Relaxed structures: P6/mmm YCo5(11-21) on Fm-3m TaN(100)

1 cell of YCo5(11-21) on 4 of TaN(100), with [2-1-1-3] along [011]; the film is strained by +3.0% and −4.6% in the plane and +0.9% along its normal. The learned potential PET-MAD placed the film on the substrate, for up to three pairs of terminations. DFT then relaxed up to 6 Å on each side of the interface, with the rest of the substrate held and the rest of the film rigid, and the same atoms of each slab alone.

The interface (30 Co, 24 N, 24 Ta and 6 Y atoms), relaxed in r2SCAN+rVV10:
84
Lattice="6.2063 0 0 0 6.2063 0 0 0 38.4" pbc="T T F"
N 2.826 3.003 6.998
N 5.929 3.003 6.998
N 2.826 6.106 6.998
N 5.929 6.106 6.998
Ta 1.272 1.448 7.359
Ta 4.376 1.448 7.359
Ta 1.272 4.551 7.359
Ta 4.376 4.551 7.359
Ta 2.865 3.025 9.284
Ta 5.969 3.025 9.284
Ta 2.865 6.128 9.284
Ta 5.969 6.128 9.284
N 1.314 1.476 9.536
N 4.418 1.476 9.536
N 1.314 4.58 9.536
N 4.418 4.58 9.536
N 2.802 3.011 11.539
N 5.905 3.011 11.539
N 2.802 6.114 11.539
N 5.905 6.114 11.539
Ta 1.259 1.462 11.75
Ta 4.362 1.462 11.75
Ta 1.259 4.565 11.75
Ta 4.362 4.565 11.75
Ta 3.041 6.147 13.74
Ta 2.73 3.019 13.832
Ta 6.111 3.011 13.773
Ta 5.796 6.153 13.801
N 1.319 1.287 13.866
N 4.427 4.409 13.885
N 1.308 4.757 13.859
N 4.421 1.642 13.988
N 2.773 6.093 15.94
Ta 1.359 1.57 16.015
N 5.915 3.007 15.978
Ta 1.263 4.464 15.961
Ta 4.45 4.7 16.036
N 2.931 3.089 16.117
N 6.038 6.176 16.072
Ta 4.37 1.437 16.213
Ta 2.946 0.008 18.11
N 1.23 1.59 18.08
N 1.253 4.537 18.075
N 4.543 4.511 18.088
N 4.509 1.567 18.416
Ta 2.868 3.042 18.5
Ta 5.981 6.14 18.518
Ta 6.01 3.072 18.984
Co 1.781 5.043 19.959
Co 0.687 0.844 20.873
Y 3.814 0.876 20.866
Co 3.787 3.951 20.867
Co 1.712 2.923 20.968
Co 5.866 4.975 20.972
Co 5.75 2.806 21.891
Co 5.699 0.738 23.034
Co 1.584 1.722 23.016
Co 3.684 2.752 23.032
Y 1.579 4.839 23.017
Co 4.665 4.846 23.015
Co 3.576 0.63 24.085
Co 1.43 0.532 25.137
Co 2.458 2.608 25.143
Y 5.575 2.629 25.133
Co 3.478 4.691 25.138
Co 5.553 5.719 25.143
Co 1.347 4.608 26.205
Co 0.24 0.397 27.254
Y 3.343 0.397 27.254
Co 1.274 2.466 27.254
Co 3.343 3.5 27.254
Co 5.412 4.534 27.254
Co 5.338 2.392 28.303
Co 5.264 0.25 29.352
Co 1.127 1.284 29.352
Co 3.196 2.319 29.352
Y 1.127 4.388 29.352
Co 4.23 4.388 29.352
Co 3.122 0.176 30.401
Co 0.98 0.103 31.45
Co 2.014 2.172 31.45
Y 5.118 2.172 31.45
Co 3.049 4.24 31.45
Co 5.118 5.275 31.45

The strained slab of P6/mmm YCo5(11-21) alone (30 Co and 6 Y atoms), relaxed in r2SCAN+rVV10:
36
Lattice="6.2063 0 0 0 6.2063 0 0 0 25.6" pbc="T T F"
Co 1.781 5.038 7.044
Y 3.854 0.905 7.979
Co 1.62 2.978 8.021
Co 5.927 4.877 8.021
Co 0.832 0.779 8.114
Co 3.729 4.089 8.114
Co 5.759 2.81 9.068
Co 5.716 0.736 10.145
Co 1.6 1.744 10.143
Co 3.685 2.767 10.145
Y 1.576 4.833 10.106
Co 4.693 4.857 10.143
Co 3.571 0.622 11.202
Co 2.467 2.626 12.232
Co 5.576 5.725 12.232
Co 1.46 0.531 12.266
Y 5.574 2.625 12.264
Co 3.48 4.717 12.266
Co 1.358 4.615 13.325
Co 0.25 0.405 14.374
Y 3.353 0.405 14.374
Co 1.285 2.473 14.374
Co 3.353 3.508 14.374
Co 5.422 4.542 14.374
Co 5.349 2.4 15.423
Co 5.275 0.258 16.472
Co 1.138 1.292 16.472
Co 3.207 2.326 16.472
Y 1.138 4.395 16.472
Co 4.241 4.395 16.472
Co 3.133 0.184 17.521
Co 0.991 0.111 18.57
Co 2.025 2.179 18.57
Y 5.128 2.179 18.57
Co 3.06 4.248 18.57
Co 5.128 5.282 18.57

The strained slab of P6/mmm YCo5(11-21) alone (30 Co and 6 Y atoms), relaxed in r2SCAN+rVV10:
36
Lattice="6.2063 0 0 0 6.2063 0 0 0 25.6" pbc="T T F"
Y 1.049 1.038 6.992
Co 5.183 3.33 7.012
Co 3.339 5.175 7.013
Co 4.2 1.132 7.09
Co 1.142 4.189 7.089
Co 3.081 3.072 8.004
Co 5.117 1.995 9.043
Co 2.004 5.107 9.043
Co 3.011 0.976 9.102
Co 0.986 3.001 9.103
Y 5.076 5.066 9.101
Co 0.876 0.866 10.146
Co 4.98 0.765 11.209
Y 2.882 2.872 11.204
Co 5.98 2.86 11.194
Co 0.775 4.971 11.209
Co 2.87 5.97 11.194
Co 4.866 4.856 12.276
Y 0.655 0.645 13.325
Co 3.758 0.645 13.325
Co 4.792 2.714 13.325
Co 0.655 3.748 13.325
Co 2.724 4.783 13.325
Co 2.65 2.64 14.374
Co 2.577 0.498 15.423
Co 4.645 1.532 15.423
Co 0.508 2.567 15.423
Co 1.542 4.636 15.423
Y 4.645 4.636 15.423
Co 0.434 0.425 16.472
Co 4.498 0.351 17.521
Y 2.43 2.42 17.521
Co 5.533 2.42 17.521
Co 0.361 4.489 17.521
Co 2.43 5.523 17.521
Co 4.425 4.415 18.57
